Relaxed surfaces of LaPd2Cu (I4/mmm)

Miller indices refer to the conventional cell with roughly a = 4.3 Å, c = 8.2 Å. A slab's termination, or an adsorbate's site, needn't be the most stable one. Unless it was free, the lattice is the bulk crystal's, which may come from another functional.

A (114) slab (7 Cu, 7 La and 14 Pd atoms), relaxed in r2SCAN:
28
Lattice="6.0466 0 0 3.0233 7.288 0 0 0 27.4544" pbc="T T F"
La 3.023 6.647 8.536
Pd 3.023 3.782 8.852
Cu 6.046 7.198 9.079
Pd 1.366 1.729 9.6
Pd 4.681 1.728 9.599
La 6.046 4.372 10.029
Cu 3.022 4.934 11.019
Pd 4.653 6.823 11.315
Pd 7.436 6.821 11.316
La 3.023 2.134 11.91
Cu 6.047 2.08 12.039
Pd 4.668 4.376 12.947
Pd 7.423 4.375 12.947
La 3.023 6.814 13.727
Cu 6.047 6.814 13.727
Pd 1.646 1.964 14.507
Pd 4.402 1.964 14.508
Cu 3.023 4.26 15.415
La 6.047 4.205 15.544
Pd 4.657 6.806 16.138
Pd 7.44 6.805 16.139
Cu 6.048 1.406 16.435
La 3.024 1.968 17.425
Pd 4.389 4.612 17.855
Pd 7.704 4.611 17.855
Cu 6.048 6.43 18.375
Pd 6.046 2.558 18.602
La 3.023 6.981 18.918

A (114) slab (7 Cu, 7 La and 14 Pd atoms), relaxed in r2SCAN with the first 12 atoms held:
28
Lattice="6.0466 0 0 3.0233 7.288 0 0 0 26.6105" pbc="T T F"
Cu 3.023 4.543 11.196
La 6.047 4.543 11.196
Pd 4.535 6.932 12.039
Pd 7.558 6.932 12.039
La 3.023 2.034 12.883
Cu 6.047 2.034 12.883
Pd 4.535 4.424 13.727
Pd 7.558 4.424 13.727
La 3.023 6.814 14.571
Cu 6.047 6.814 14.571
Pd 1.512 1.916 15.415
Pd 4.535 1.916 15.415
La 3.023 2.718 8.06
Cu 6.047 2.888 8.439
Pd 4.693 5.033 8.645
Pd 7.4 5.033 8.645
La 3.023 7.142 9.22
Cu 6.047 7.224 9.731
Pd 1.488 2.007 10.443
Pd 4.558 2.007 10.443
Cu 3.023 4.061 16.128
La 6.047 4.395 16.201
Pd 4.413 6.828 17.08
Pd 7.68 6.828 17.08
Cu 6.047 1.819 17.685
La 3.023 1.596 18.187
Pd 4.443 4.047 18.386
Pd 7.65 4.047 18.386

A (112) slab (6 Cu, 6 La and 12 Pd atoms), relaxed in r2SCAN:
24
Lattice="5.0689 0 0 0 6.0466 0 0 0 27.7733" pbc="T T F"
La 1.864 3.023 7.494
Cu 1.966 0 8.039
Pd 4.314 1.409 7.978
Pd 4.314 4.638 7.978
Cu 0.022 3.023 9.932
Pd 2.39 1.602 10.151
Pd 2.39 4.445 10.151
La 4.986 0 10.343
La 3.323 3.023 12.534
Cu 3.197 0 12.801
Pd 0.777 1.488 12.751
Pd 0.777 4.559 12.751
Pd 3.951 1.536 15.022
Cu 1.531 3.023 14.972
Pd 3.951 4.511 15.022
La 1.405 0 15.239
La 4.811 3.023 17.43
Pd 2.338 1.421 17.622
Pd 2.338 4.625 17.622
Cu 4.706 0 17.842
Cu 2.762 3.023 19.734
Pd 0.414 1.614 19.796
Pd 0.414 4.432 19.796
La 2.864 0 20.279

A (213) slab (7 Cu, 7 La and 14 Pd atoms), relaxed in r2SCAN with the first 10 atoms held:
28
Lattice="5.0689 0 0 1.8032 9.3889 0 0 0 26.1889" pbc="T T F"
La 1.462 4.587 11.336
Pd 3.997 6.047 11.727
Cu 1.462 7.507 12.118
Pd 3.997 8.968 12.508
La 4.728 1.039 12.899
Pd 2.194 2.499 13.29
Cu 4.728 3.96 13.681
Pd 2.194 5.42 14.071
La 4.728 6.88 14.462
Pd 2.194 8.34 14.853
La 3.037 2.643 7.995
Pd 1.614 4.954 8.434
Pd 5.511 2.441 8.964
Cu 4.13 5.068 9.209
La 3.14 8.239 9.421
Pd 5.631 7.091 9.74
Pd 4.004 0.428 10.151
Cu 1.832 1.544 10.841
Pd 3.909 3.171 11.124
Cu 2.594 0.467 14.959
Pd 0.483 1.791 15.446
Pd 5.534 4.456 16.204
La 2.954 3.28 16.344
Cu 2.277 6.364 16.579
Pd 4.033 0.13 17.014
Pd 4.889 6.795 17.385
Cu 5.262 2.31 17.903
La 3.292 8.843 17.891

A (101) slab (8 Cu, 8 La and 16 Pd atoms), relaxed in r2SCAN with the first 14 atoms held:
32
Lattice="4.2756 0 0 0 9.192 0 0 0 30.7796" pbc="T T F"
Pd 2.138 3.414 12.551
Pd 0 8.01 12.551
La 2.138 0.619 13.497
La 0 5.215 13.497
Pd 0 2.419 14.444
Pd 2.138 7.015 14.444
Cu 2.138 4.22 15.39
Cu 0 8.816 15.39
Pd 2.138 1.425 16.336
Pd 0 6.021 16.336
La 0 3.226 17.282
La 2.138 7.822 17.282
Pd 0 0.431 18.228
Pd 2.138 5.027 18.228
Cu 0 4.245 7.934
Pd 2.138 4.963 9.02
La 0 6.983 9.246
La 2.138 2.218 9.434
Pd 0 0.525 10.175
Pd 0 4.343 10.699
Pd 2.138 8.306 10.777
Cu 2.138 5.891 11.432
Cu 0 2.162 11.938
Cu 2.138 1.682 18.841
Cu 0 7.145 19.347
Pd 0 4.73 20.003
Pd 2.138 8.693 20.081
Pd 2.138 3.32 20.604
La 0 1.626 21.346
La 2.138 6.053 21.534
Pd 0 8.074 21.759
Cu 2.138 8.791 22.846
